Relaxed point defects in Hf2SnN (P63/mmc)

Each is one defect in a periodic cell, named by the atoms that it adds and removes. Nearby atoms may have rearranged, and its site needn't be the most stable one. Unless it was free, the lattice is the bulk crystal's, which may come from another functional.

Ge in place of one N atom (GeHf36N17Sn18), relaxed in r2SCAN:
72
Lattice="-9.7565 0 0 4.8783 -8.4494 0 0 0 14.5033" pbc="T T T"
N -3.226 -5.588 0
N 3.226 -5.588 0
N -1.652 -2.862 0
N 1.652 -2.862 0
N -4.878 -2.816 0.004
N -6.452 0 0
N -3.304 0 0
Ge 0 0 0
Hf 0 -7.492 1.273
Hf -3.081 -7.412 1.343
Hf 3.081 -7.412 1.343
Hf -4.878 -4.684 1.254
Hf -1.61 -4.703 1.273
Hf 1.61 -4.703 1.273
Hf 0 -2.076 1.343
Hf -6.496 -1.883 1.254
Hf -3.261 -1.883 1.254
Sn -4.878 -6.561 3.628
Sn -6.503 -3.755 3.634
Sn -3.253 -3.755 3.634
Sn -8.121 -0.944 3.628
Sn -4.878 -0.94 3.634
Sn -1.635 -0.944 3.628
Sn -1.585 -6.548 3.69
Sn 1.585 -6.548 3.69
Sn 0 -3.802 3.69
Hf -3.256 -7.513 5.999
Hf 0 -7.516 6.024
Hf 3.256 -7.513 5.999
Hf -4.878 -4.697 5.994
Hf -1.631 -4.691 6.024
Hf 1.631 -4.691 6.024
Hf -6.507 -1.876 5.994
Hf -3.249 -1.876 5.994
Hf 0 -1.873 5.999
N -3.259 -5.644 7.252
N 0 -5.633 7.25
N 3.259 -5.644 7.252
N -4.878 -2.816 7.253
N -1.619 -2.805 7.252
N 1.619 -2.805 7.252
N -6.518 0 7.252
N -3.239 0 7.252
N 0 0 7.252
Hf -4.878 -6.577 8.505
Hf -1.629 -6.573 8.509
Hf 1.629 -6.573 8.509
Hf -6.509 -3.758 8.479
Hf -3.247 -3.758 8.479
Hf 0 -3.752 8.509
Hf -8.135 -0.936 8.505
Hf -4.878 -0.933 8.479
Hf -1.622 -0.936 8.505
Sn -4.878 -4.647 10.813
Sn -6.464 -1.901 10.813
Sn -3.293 -1.901 10.813
Sn -3.243 -7.505 10.875
Sn 0 -7.509 10.869
Sn 3.243 -7.505 10.875
Sn -1.625 -4.695 10.869
Sn 1.625 -4.695 10.869
Sn 0 -1.888 10.875
Hf -1.617 -6.567 13.249
Hf 1.617 -6.567 13.249
Hf -4.878 -6.374 13.16
Hf 0 -3.765 13.249
Hf -6.489 -3.746 13.23
Hf -3.268 -3.746 13.23
Hf -7.959 -1.038 13.16
Hf -4.878 -0.957 13.23
Hf -1.797 -1.038 13.16
N 0 -5.633 14.499

Ta in place of one Hf atom (Hf35N18Sn18Ta), relaxed in r2SCAN:
72
Lattice="-9.7565 0 0 4.8783 -8.4494 0 0 0 14.5033" pbc="T T T"
N -1.628 -8.448 0.001
N 1.628 -8.448 0.001
N -4.878 -2.818 0.001
Hf -3.253 -7.51 1.254
Hf 0 -7.51 1.251
Hf 3.253 -7.51 1.254
Hf -4.878 -4.695 1.254
Hf -1.626 -4.694 1.252
Hf 1.626 -4.694 1.252
Hf -6.505 -1.878 1.251
Hf -3.252 -1.878 1.251
Hf 0 -1.878 1.252
Sn -4.878 -6.572 3.628
Sn -1.626 -6.57 3.63
Sn 1.626 -6.57 3.63
Sn -6.505 -3.756 3.63
Sn -3.251 -3.756 3.63
Sn 0 -3.755 3.63
Sn -8.132 -0.939 3.63
Sn -4.878 -0.939 3.627
Sn -1.625 -0.939 3.63
Hf -3.261 -7.505 6.011
Hf 0 -7.51 6.003
Hf 3.261 -7.505 6.011
Hf -4.878 -4.705 6.011
Hf -1.617 -4.689 6.003
Hf 1.617 -4.689 6.003
Hf -6.505 -1.878 6.003
Hf -3.252 -1.878 6.003
Hf 0 -1.888 6.003
N -4.878 -8.447 7.249
N -6.503 -5.634 7.249
N -3.254 -5.634 7.249
N -1.634 -8.445 7.257
N 1.634 -8.445 7.257
N 0 -5.644 7.266
N -8.121 -2.811 7.266
N -4.878 -2.825 7.257
N -1.636 -2.811 7.266
Ta -4.878 -6.572 8.498
Hf -1.645 -6.573 8.509
Hf 1.645 -6.573 8.509
Hf -6.494 -3.772 8.509
Hf -3.263 -3.772 8.509
Hf 0 -3.755 8.502
Hf -8.139 -0.922 8.509
Hf -4.878 -0.939 8.504
Hf -1.617 -0.922 8.509
Sn -3.282 -7.494 10.854
Sn 0 -7.515 10.873
Sn 3.282 -7.494 10.854
Sn -4.878 -4.728 10.854
Sn -1.62 -4.69 10.879
Sn 1.62 -4.69 10.879
Sn -6.501 -1.876 10.873
Sn -3.256 -1.876 10.873
Sn 0 -1.885 10.879
Hf -1.631 -6.573 13.242
Hf 1.631 -6.573 13.242
Hf -6.501 -3.758 13.242
Hf -3.256 -3.758 13.242
Hf -8.131 -0.934 13.242
Hf -4.878 -0.939 13.242
Hf -1.625 -0.934 13.242
Hf -4.878 -6.572 13.261
Hf 0 -3.755 13.25
N -3.248 -5.63 14.501
N 0 -5.637 14.495
N 3.248 -5.63 14.501
N -8.127 -2.814 14.495
N -1.63 -2.814 14.495
N 0 -0.005 14.501

Ta in place of one Sn atom (Hf36N18Sn17Ta), relaxed in r2SCAN:
72
Lattice="-9.7565 0 0 4.8783 -8.4494 0 0 0 14.5033" pbc="T T T"
N 0.003 -5.632 0.006
N -8.127 -2.814 0.006
N -4.875 -2.797 0.014
N -1.623 -2.814 0.006
N -6.486 -0.007 0.014
N -3.264 -0.007 0.014
Hf -3.287 -7.487 1.213
Hf 3.294 -7.487 1.214
Hf -4.875 -4.736 1.213
Hf -1.619 -4.69 1.247
Hf 1.626 -4.69 1.248
Hf 0.003 -1.88 1.248
Hf 0.003 -7.497 1.276
Hf -6.511 -1.882 1.276
Hf -3.239 -1.882 1.276
Ta -4.874 -6.57 3.627
Sn -1.738 -6.577 3.627
Sn 1.744 -6.579 3.627
Sn -6.436 -3.849 3.627
Sn -3.313 -3.849 3.627
Sn 0.003 -3.754 3.627
Sn -4.875 -0.937 3.627
Sn -8.177 -0.833 3.627
Sn -1.573 -0.833 3.627
Hf -3.287 -7.486 6.041
Hf 0.004 -7.497 5.979
Hf 3.294 -7.486 6.04
Hf -4.874 -4.736 6.041
Hf -1.619 -4.69 6.007
Hf 1.627 -4.69 6.006
Hf -6.511 -1.881 5.978
Hf -3.239 -1.881 5.979
Hf 0.004 -1.879 6.006
N 0.004 -5.631 7.248
N -8.127 -2.814 7.248
N -4.875 -2.797 7.24
N -1.623 -2.814 7.248
N -6.486 -0.007 7.24
N -3.264 -0.007 7.24
N -3.239 -5.625 7.262
N 3.246 -5.625 7.261
N 0.004 -0.009 7.261
Hf -4.875 -6.57 8.53
Hf -1.613 -6.574 8.505
Hf 1.62 -6.574 8.505
Hf 0.004 -3.753 8.506
Hf -6.502 -3.743 8.505
Hf -3.247 -3.743 8.505
Hf -8.118 -0.943 8.505
Hf -4.875 -0.937 8.495
Hf -1.631 -0.943 8.505
Sn -3.244 -7.512 10.879
Sn 0.004 -7.513 10.879
Sn 3.25 -7.512 10.879
Sn -4.875 -4.686 10.879
Sn -1.625 -4.694 10.879
Sn 1.632 -4.694 10.879
Sn -6.497 -1.873 10.879
Sn -3.252 -1.873 10.879
Sn 0.003 -1.872 10.879
Hf -4.875 -6.57 13.227
Hf -1.613 -6.574 13.252
Hf 1.62 -6.574 13.253
Hf 0.003 -3.753 13.252
Hf -6.502 -3.743 13.252
Hf -3.248 -3.743 13.252
Hf -8.119 -0.943 13.252
Hf -4.875 -0.937 13.263
Hf -1.631 -0.943 13.253
N -3.239 -5.625 14.496
N 3.245 -5.625 14.496
N 0.003 -0.01 14.496

Ta in place of one N atom (Hf36N17Sn18Ta), relaxed in r2SCAN:
72
Lattice="-9.7565 0 0 4.8783 -8.4494 0 0 0 14.5033" pbc="T T T"
Ta -4.872 -8.446 1.139
Hf 0.004 -7.455 1.239
Hf -2.78 -7.238 1.232
Hf 2.789 -7.242 1.233
Hf -4.875 -4.702 1.209
Hf -1.576 -4.718 1.239
Hf 1.583 -4.719 1.24
Hf 0.001 -2.414 1.233
Hf -6.509 -1.871 1.209
Hf -3.243 -1.872 1.209
Sn -4.875 -6.592 3.566
Sn -6.504 -3.755 3.598
Sn -3.245 -3.756 3.598
Sn -8.146 -0.926 3.566
Sn -4.875 -0.932 3.598
Sn -1.605 -0.927 3.567
Sn -1.561 -6.534 3.751
Sn 1.568 -6.534 3.751
Sn 0.004 -3.824 3.751
Hf -3.251 -7.51 6.008
Hf 3.257 -7.51 6.008
Hf -4.875 -4.699 5.98
Hf -6.507 -1.872 5.98
Hf -3.244 -1.873 5.98
Hf 0.003 -1.874 6.009
Hf 0.004 -7.53 6.06
Hf -1.641 -4.681 6.06
Hf 1.648 -4.681 6.06
N -4.875 -2.815 7.238
N -4.875 -8.447 7.254
N -6.487 -5.634 7.26
N -3.263 -5.633 7.26
N 0.004 -5.631 7.268
N -8.122 -2.801 7.26
N -1.628 -2.801 7.26
N -6.51 -0.009 7.26
N -3.24 -0.009 7.26
Hf -4.875 -6.573 8.498
Hf -1.631 -6.575 8.519
Hf 1.638 -6.575 8.518
Hf -6.487 -3.745 8.495
Hf -3.262 -3.746 8.495
Hf 0.004 -3.744 8.518
Hf -4.875 -0.952 8.495
Hf -8.13 -0.935 8.498
Hf -1.62 -0.935 8.498
Sn 0.004 -7.545 10.834
Sn -1.654 -4.674 10.834
Sn 1.661 -4.674 10.835
Sn -3.274 -7.523 10.877
Sn 3.281 -7.523 10.877
Sn -4.875 -4.73 10.871
Sn -6.534 -1.857 10.871
Sn -3.216 -1.857 10.871
Sn 0.004 -1.847 10.877
Hf -1.596 -6.554 13.137
Hf 1.604 -6.555 13.137
Hf 0.003 -3.783 13.137
Hf -6.494 -3.75 13.199
Hf -3.256 -3.749 13.198
Hf -4.875 -0.945 13.198
Hf -4.875 -6.616 13.328
Hf -8.167 -0.914 13.328
Hf -1.582 -0.914 13.327
N -1.523 -8.443 14.407
N 1.531 -8.444 14.407
N 0.004 -5.631 14.378
N -3.195 -5.547 14.407
N 3.201 -5.548 14.408
N -1.669 -2.902 14.407
N 1.674 -2.903 14.408
N -4.875 -2.815 14.489

Ga in place of one Hf atom (GaHf35N18Sn18), relaxed in r2SCAN:
72
Lattice="-9.7565 0 0 4.8783 -8.4494 0 0 0 14.5033" pbc="T T T"
N -4.878 -8.435 0.001
N -6.492 -5.64 0.001
N -3.264 -5.64 0.001
N 0 -5.63 0.012
N -4.878 -2.812 0.007
N -1.623 -2.818 0.012
N 1.623 -2.818 0.012
N -6.5 -0.002 0.007
N -3.256 -0.002 0.007
Hf -1.635 -4.699 1.249
Hf 1.635 -4.699 1.249
Hf 0 -1.867 1.249
Hf -3.256 -7.508 1.256
Hf 0 -7.512 1.271
Hf 3.256 -7.508 1.256
Hf -4.878 -4.699 1.256
Hf -6.503 -1.877 1.271
Hf -3.253 -1.877 1.271
Sn 0 -3.755 3.539
Sn -4.878 -6.572 3.635
Sn -1.642 -6.584 3.637
Sn 1.642 -6.584 3.637
Sn -6.486 -3.763 3.637
Sn -3.27 -3.763 3.637
Sn -8.128 -0.919 3.637
Sn -4.878 -0.939 3.639
Sn -1.629 -0.919 3.637
Hf -1.546 -4.648 5.937
Hf 1.546 -4.648 5.937
Hf 0 -1.97 5.937
Hf 0 -7.521 6.012
Hf -6.495 -1.872 6.012
Hf -3.262 -1.872 6.012
Hf -3.32 -7.472 6.077
Hf 3.32 -7.472 6.077
Hf -4.878 -4.772 6.077
N -3.05 -5.516 7.12
N 3.05 -5.516 7.12
N 0 -0.234 7.12
N -1.634 -8.445 7.262
N 1.634 -8.445 7.262
N 0 -5.632 7.265
N -4.878 -2.826 7.262
N -1.625 -2.817 7.265
N 1.625 -2.817 7.265
Hf -1.65 -6.554 8.475
Hf 1.65 -6.554 8.475
Hf -6.508 -3.785 8.475
Hf -3.249 -3.785 8.475
Hf 0 -3.755 8.501
Hf -8.158 -0.927 8.475
Hf -4.878 -0.939 8.522
Hf -1.599 -0.927 8.475
Ga -4.878 -6.572 8.619
Sn -3.221 -7.528 10.901
Sn 0 -7.488 10.887
Sn 3.221 -7.528 10.901
Sn -4.878 -4.658 10.901
Sn -1.646 -4.705 10.871
Sn 1.646 -4.705 10.871
Sn -6.524 -1.889 10.887
Sn -3.233 -1.889 10.887
Sn 0 -1.855 10.871
Hf -4.878 -6.572 13.219
Hf 0 -3.755 13.249
Hf -4.878 -0.939 13.242
Hf -1.619 -6.573 13.272
Hf 1.619 -6.573 13.272
Hf -6.507 -3.749 13.272
Hf -3.25 -3.749 13.272
Hf -8.126 -0.944 13.272
Hf -1.63 -0.944 13.272

Ga in place of one Sn atom (GaHf36N18Sn17), relaxed in r2SCAN:
72
Lattice="-9.7565 0 0 4.8783 -8.4494 0 0 0 14.5033" pbc="T T T"
N -1.629 -8.448 0.013
N 1.629 -8.448 0.013
N -3.252 -5.633 0.008
N 0 -5.634 0.004
N 3.252 -5.633 0.008
N -8.129 -2.816 0.004
N -4.878 -2.82 0.013
N -1.627 -2.816 0.004
N 0 0 0.008
Hf -3.271 -7.5 1.266
Hf 0 -7.508 1.264
Hf 3.271 -7.5 1.266
Hf -4.878 -4.716 1.266
Hf -1.626 -4.694 1.254
Hf 1.626 -4.694 1.254
Hf -6.507 -1.879 1.264
Hf -3.25 -1.879 1.264
Hf 0 -1.878 1.254
Ga -4.878 -6.572 3.626
Sn -1.671 -6.57 3.626
Sn 1.671 -6.57 3.626
Sn -6.483 -3.795 3.626
Sn -3.274 -3.795 3.626
Sn 0 -3.755 3.626
Sn -8.154 -0.9 3.626
Sn -4.878 -0.939 3.626
Sn -1.602 -0.9 3.626
Hf -3.271 -7.5 5.985
Hf 0 -7.508 5.988
Hf 3.271 -7.5 5.985
Hf -4.878 -4.716 5.985
Hf -1.626 -4.694 5.998
Hf 1.626 -4.694 5.998
Hf -6.507 -1.879 5.988
Hf -3.25 -1.879 5.988
Hf 0 -1.878 5.998
N -1.629 -8.448 7.239
N 1.629 -8.448 7.239
N -3.252 -5.633 7.244
N 0 -5.634 7.248
N 3.252 -5.633 7.244
N -8.129 -2.816 7.248
N -4.878 -2.82 7.239
N -1.627 -2.816 7.248
N 0 0 7.244
Hf -4.878 -6.572 8.505
Hf -1.628 -6.573 8.5
Hf 1.628 -6.573 8.5
Hf -6.502 -3.756 8.5
Hf -3.254 -3.756 8.5
Hf 0 -3.755 8.503
Hf -8.13 -0.937 8.5
Hf -4.878 -0.939 8.495
Hf -1.627 -0.937 8.5
Sn -3.253 -7.51 10.877
Sn 0 -7.513 10.877
Sn 3.253 -7.51 10.877
Sn -4.878 -4.695 10.877
Sn -1.627 -4.695 10.877
Sn 1.627 -4.695 10.877
Sn -6.502 -1.876 10.877
Sn -3.255 -1.876 10.877
Sn 0 -1.877 10.877
Hf -4.878 -6.572 13.25
Hf -1.628 -6.573 13.255
Hf 1.628 -6.573 13.255
Hf -6.502 -3.756 13.255
Hf -3.254 -3.756 13.255
Hf 0 -3.755 13.252
Hf -8.13 -0.937 13.255
Hf -4.878 -0.939 13.26
Hf -1.627 -0.937 13.255

Ga in place of one N atom (GaHf36N17Sn18), relaxed in r2SCAN:
72
Lattice="-9.7565 0 0 4.8783 -8.4494 0 0 0 14.5033" pbc="T T T"
N -3.223 -5.582 0
N 3.223 -5.582 0
N -1.655 -2.867 0
N 1.655 -2.867 0
N -4.878 -2.816 0.009
N -6.446 0 0
N -3.311 0 0
Ga 0 0 0
Hf 0 -7.491 1.273
Hf -3.083 -7.413 1.337
Hf 3.083 -7.413 1.337
Hf -4.878 -4.691 1.253
Hf -1.609 -4.704 1.273
Hf 1.609 -4.704 1.273
Hf 0 -2.073 1.337
Hf -6.502 -1.879 1.253
Hf -3.255 -1.879 1.253
Sn -4.878 -6.563 3.626
Sn -6.5 -3.753 3.635
Sn -3.256 -3.753 3.635
Sn -8.123 -0.943 3.626
Sn -4.878 -0.943 3.635
Sn -1.633 -0.943 3.626
Sn -1.585 -6.548 3.69
Sn 1.585 -6.548 3.69
Sn 0 -3.802 3.69
Hf -3.256 -7.513 5.998
Hf 0 -7.518 6.024
Hf 3.256 -7.513 5.998
Hf -4.878 -4.697 5.996
Hf -1.632 -4.691 6.024
Hf 1.632 -4.691 6.024
Hf -6.507 -1.876 5.996
Hf -3.249 -1.876 5.996
Hf 0 -1.873 5.998
N 0 -5.633 7.248
N -3.259 -5.645 7.252
N 3.259 -5.645 7.252
N -4.878 -2.816 7.255
N -1.619 -2.804 7.252
N 1.619 -2.804 7.252
N -6.518 0 7.252
N -3.238 0 7.252
N 0 0 7.252
Hf -4.878 -6.577 8.505
Hf -1.629 -6.573 8.507
Hf 1.629 -6.573 8.507
Hf -6.51 -3.759 8.479
Hf -3.246 -3.759 8.479
Hf 0 -3.752 8.507
Hf -8.135 -0.936 8.505
Hf -4.878 -0.932 8.479
Hf -1.622 -0.936 8.505
Sn -4.878 -4.647 10.813
Sn -6.464 -1.901 10.813
Sn -3.293 -1.901 10.813
Sn -3.245 -7.506 10.877
Sn 0 -7.506 10.868
Sn 3.245 -7.506 10.877
Sn -1.622 -4.696 10.868
Sn 1.622 -4.696 10.868
Sn 0 -1.886 10.877
Hf -4.878 -6.377 13.166
Hf -6.487 -3.745 13.231
Hf -3.269 -3.745 13.231
Hf -7.962 -1.036 13.166
Hf -4.878 -0.959 13.231
Hf -1.795 -1.036 13.166
Hf -1.624 -6.57 13.25
Hf 1.624 -6.57 13.25
Hf 0 -3.758 13.25
N 0 -5.633 14.494

Mo in place of one Hf atom (Hf35MoN18Sn18), relaxed in r2SCAN:
72
Lattice="-9.7565 0 0 4.8783 -8.4494 0 0 0 14.5033" pbc="T T T"
N -1.63 -8.447 0.002
N 1.63 -8.447 0.002
N -4.878 -2.821 0.002
Hf -1.627 -4.695 1.245
Hf 1.627 -4.695 1.245
Hf 0 -1.877 1.245
Hf -3.255 -7.509 1.256
Hf 0 -7.509 1.251
Hf 3.255 -7.509 1.256
Hf -4.878 -4.697 1.256
Hf -6.505 -1.878 1.251
Hf -3.251 -1.878 1.251
Sn -4.878 -6.572 3.637
Sn -1.631 -6.571 3.636
Sn 1.631 -6.571 3.636
Sn -6.502 -3.759 3.636
Sn -3.254 -3.759 3.636
Sn 0 -3.755 3.61
Sn -8.133 -0.935 3.636
Sn -4.878 -0.939 3.63
Sn -1.623 -0.935 3.636
Hf -3.282 -7.494 6.042
Hf 0 -7.517 6.009
Hf 3.282 -7.494 6.042
Hf -4.878 -4.728 6.042
Hf -1.585 -4.67 5.993
Hf 1.585 -4.67 5.993
Hf -6.499 -1.874 6.009
Hf -3.258 -1.874 6.009
Hf 0 -1.925 5.993
N -3.217 -5.612 7.241
N 3.217 -5.612 7.241
N 0 -0.041 7.241
N -1.651 -8.435 7.265
N 1.651 -8.435 7.265
N 0 -5.65 7.272
N -8.116 -2.808 7.272
N -4.878 -2.845 7.265
N -1.641 -2.808 7.272
Mo -4.878 -6.572 8.533
Hf -1.652 -6.568 8.5
Hf 1.652 -6.568 8.5
Hf -6.495 -3.779 8.5
Hf -3.262 -3.779 8.5
Hf 0 -3.755 8.499
Hf -8.146 -0.918 8.5
Hf -4.878 -0.939 8.498
Hf -1.61 -0.918 8.5
Sn -3.298 -7.484 10.841
Sn 3.298 -7.484 10.841
Sn -4.878 -4.747 10.841
Sn 0 -7.518 10.872
Sn -1.624 -4.693 10.877
Sn 1.624 -4.693 10.877
Sn -6.498 -1.874 10.872
Sn -3.259 -1.874 10.872
Sn 0 -1.881 10.877
Hf -1.632 -6.576 13.241
Hf 1.632 -6.576 13.241
Hf -6.498 -3.759 13.241
Hf -3.259 -3.759 13.241
Hf 0 -3.755 13.243
Hf -8.13 -0.932 13.241
Hf -4.878 -0.939 13.243
Hf -1.627 -0.932 13.241
Hf -4.878 -6.572 13.264
N -3.247 -5.63 14.498
N 0 -5.639 14.489
N 3.247 -5.63 14.498
N -8.125 -2.813 14.489
N -1.631 -2.813 14.489
N 0 -0.006 14.498

Mo in place of one Sn atom (Hf36MoN18Sn17), relaxed in r2SCAN:
72
Lattice="-9.7565 0 0 4.8783 -8.4494 0 0 0 14.5033" pbc="T T T"
N -3.238 -5.625 0.003
N 0 -5.638 0.003
N 3.238 -5.625 0.003
N -8.126 -2.814 0.003
N -4.878 -2.805 0.031
N -1.631 -2.814 0.003
N -6.495 -0.006 0.031
N -3.262 -0.006 0.031
N 0 -0.017 0.003
Hf -3.299 -7.483 1.224
Hf 3.299 -7.483 1.224
Hf -4.878 -4.748 1.224
Hf -1.614 -4.687 1.243
Hf 1.614 -4.687 1.243
Hf 0 -1.892 1.243
Hf 0 -7.498 1.285
Hf -6.515 -1.884 1.285
Hf -3.242 -1.884 1.285
Mo -4.878 -6.572 3.626
Sn -1.765 -6.568 3.626
Sn 1.765 -6.568 3.626
Sn -6.438 -3.877 3.626
Sn -3.318 -3.877 3.626
Sn 0 -3.755 3.626
Sn -4.878 -0.939 3.626
Sn -8.203 -0.821 3.626
Sn -1.553 -0.821 3.626
Hf -3.299 -7.483 6.028
Hf 0 -7.498 5.967
Hf 3.299 -7.483 6.028
Hf -4.878 -4.748 6.028
Hf -1.614 -4.687 6.009
Hf 1.614 -4.687 6.009
Hf -6.515 -1.884 5.967
Hf -3.242 -1.884 5.967
Hf 0 -1.892 6.009
N -3.238 -5.625 7.248
N 0 -5.638 7.249
N 3.238 -5.625 7.248
N -8.126 -2.814 7.249
N -4.878 -2.805 7.221
N -1.631 -2.814 7.249
N -6.495 -0.006 7.221
N -3.262 -0.006 7.221
N 0 -0.017 7.248
Hf -4.878 -6.572 8.518
Hf -1.618 -6.579 8.498
Hf 1.618 -6.579 8.498
Hf 0 -3.755 8.502
Hf -6.502 -3.744 8.498
Hf -3.254 -3.744 8.498
Hf -8.12 -0.942 8.498
Hf -4.878 -0.939 8.489
Hf -1.637 -0.942 8.498
Sn -3.249 -7.512 10.877
Sn 0 -7.517 10.877
Sn 3.249 -7.512 10.877
Sn -4.878 -4.691 10.877
Sn -1.631 -4.697 10.877
Sn 1.631 -4.697 10.877
Sn -6.499 -1.875 10.877
Sn -3.258 -1.875 10.877
Sn 0 -1.872 10.877
Hf -4.878 -6.572 13.237
Hf -1.618 -6.579 13.257
Hf 1.618 -6.579 13.257
Hf 0 -3.755 13.253
Hf -6.502 -3.744 13.257
Hf -3.254 -3.744 13.257
Hf -8.12 -0.942 13.257
Hf -4.878 -0.939 13.266
Hf -1.637 -0.942 13.257

Mo in place of one N atom (Hf36MoN17Sn18), relaxed in r2SCAN:
72
Lattice="-9.7565 0 0 4.8783 -8.4494 0 0 0 14.5033" pbc="T T T"
Mo -4.873 -8.446 1.116
Hf 0.004 -7.466 1.238
Hf -2.824 -7.263 1.232
Hf 2.832 -7.264 1.231
Hf -4.875 -4.689 1.217
Hf -1.586 -4.713 1.238
Hf 1.592 -4.714 1.238
Hf 0.003 -2.365 1.231
Hf -6.498 -1.877 1.217
Hf -3.253 -1.878 1.217
Sn -4.875 -6.599 3.56
Sn -6.504 -3.755 3.607
Sn -3.246 -3.755 3.607
Sn -8.152 -0.922 3.56
Sn -4.875 -0.933 3.607
Sn -1.597 -0.922 3.559
Sn -1.566 -6.537 3.736
Sn 1.574 -6.538 3.735
Sn 0.004 -3.818 3.735
Hf -3.252 -7.51 6
Hf 0.003 -7.528 6.05
Hf 3.259 -7.51 6
Hf -4.875 -4.7 5.983
Hf -1.639 -4.683 6.05
Hf 1.646 -4.683 6.05
Hf -6.507 -1.872 5.983
Hf -3.242 -1.872 5.983
Hf 0.003 -1.872 6
N -4.875 -8.447 7.249
N -4.875 -2.815 7.238
N -6.49 -5.635 7.257
N -3.259 -5.635 7.257
N 0.003 -5.631 7.26
N -8.125 -2.803 7.257
N -1.625 -2.803 7.257
N -6.509 -0.005 7.257
N -3.24 -0.005 7.257
Hf -4.875 -6.572 8.497
Hf -1.629 -6.573 8.513
Hf 1.636 -6.573 8.513
Hf -6.49 -3.747 8.493
Hf -3.259 -3.747 8.493
Hf 0.003 -3.746 8.513
Hf -8.129 -0.936 8.497
Hf -4.875 -0.949 8.493
Hf -1.621 -0.936 8.497
Sn 0.003 -7.542 10.839
Sn -1.651 -4.676 10.839
Sn 1.658 -4.676 10.839
Sn -3.271 -7.521 10.876
Sn 3.277 -7.521 10.876
Sn -4.875 -4.723 10.87
Sn -6.528 -1.86 10.869
Sn -3.222 -1.86 10.87
Sn 0.003 -1.85 10.876
Hf -1.598 -6.556 13.146
Hf 1.605 -6.556 13.146
Hf 0.003 -3.782 13.146
Hf -6.496 -3.75 13.206
Hf -3.254 -3.75 13.206
Hf -4.875 -0.943 13.206
Hf -4.875 -6.612 13.313
Hf -8.163 -0.916 13.313
Hf -1.586 -0.916 13.313
N -6.543 -5.553 14.426
N -3.207 -5.553 14.427
N 0.003 -5.631 14.404
N -8.081 -2.89 14.426
N -1.669 -2.889 14.427
N -6.412 -0.001 14.426
N -3.337 -0.001 14.427
N -4.875 -2.815 14.481

Nb in place of one Hf atom (Hf35N18NbSn18), relaxed in r2SCAN:
72
Lattice="-9.7565 0 0 4.8783 -8.4494 0 0 0 14.5033" pbc="T T T"
N -1.625 -8.446 0.002
N 1.631 -8.446 0.002
N -6.505 -5.629 -0.001
N -3.245 -5.629 0
N -4.875 -2.817 0.002
N -9.753 -0.003 0
Hf -3.249 -7.509 1.257
Hf 0.003 -7.507 1.254
Hf 3.256 -7.509 1.258
Hf -4.875 -4.693 1.257
Hf -1.624 -4.693 1.253
Hf 1.631 -4.693 1.252
Hf -6.502 -1.877 1.254
Hf -3.247 -1.877 1.254
Hf 0.004 -1.874 1.252
Sn -4.875 -6.57 3.633
Sn -1.625 -6.569 3.634
Sn 1.632 -6.568 3.633
Sn -6.5 -3.756 3.634
Sn -3.249 -3.756 3.634
Sn 0.004 -3.753 3.619
Sn -8.129 -0.935 3.634
Sn -4.875 -0.937 3.628
Sn -1.62 -0.936 3.633
Hf -3.265 -7.498 6.024
Hf 0.004 -7.512 6.002
Hf 3.272 -7.499 6.022
Hf -4.874 -4.711 6.024
Hf -1.599 -4.678 5.996
Hf 1.608 -4.679 5.996
Hf -6.497 -1.873 6.002
Hf -3.252 -1.873 6.002
Hf 0.003 -1.901 5.996
N -3.221 -5.615 7.235
N 3.23 -5.616 7.236
N 0.004 -0.027 7.236
N -1.633 -8.44 7.26
N 1.641 -8.441 7.261
N 0.004 -5.642 7.265
N -8.116 -2.808 7.264
N -4.874 -2.827 7.26
N -1.632 -2.809 7.265
Nb -4.875 -6.57 8.525
Hf -1.64 -6.568 8.505
Hf 1.649 -6.568 8.505
Hf -6.493 -3.77 8.505
Hf -3.256 -3.769 8.505
Hf 0.004 -3.753 8.502
Hf -8.137 -0.922 8.505
Hf -4.874 -0.937 8.505
Hf -1.611 -0.921 8.505
Sn -3.277 -7.493 10.858
Sn 0 -7.514 10.875
Sn 3.277 -7.496 10.859
Sn -4.876 -4.724 10.858
Sn -1.615 -4.688 10.881
Sn 1.625 -4.689 10.881
Sn -6.498 -1.874 10.874
Sn -3.255 -1.876 10.875
Sn 0.004 -1.881 10.881
Hf -1.627 -6.571 13.243
Hf 1.634 -6.571 13.244
Hf -6.498 -3.757 13.244
Hf -3.252 -3.757 13.243
Hf -8.128 -0.933 13.244
Hf -1.621 -0.933 13.244
Hf -4.875 -6.57 13.265
Hf 0.003 -3.754 13.253
Hf -4.875 -0.937 13.251
N 0.003 -5.633 14.498
N -8.126 -2.814 14.497
N -1.624 -2.814 14.498
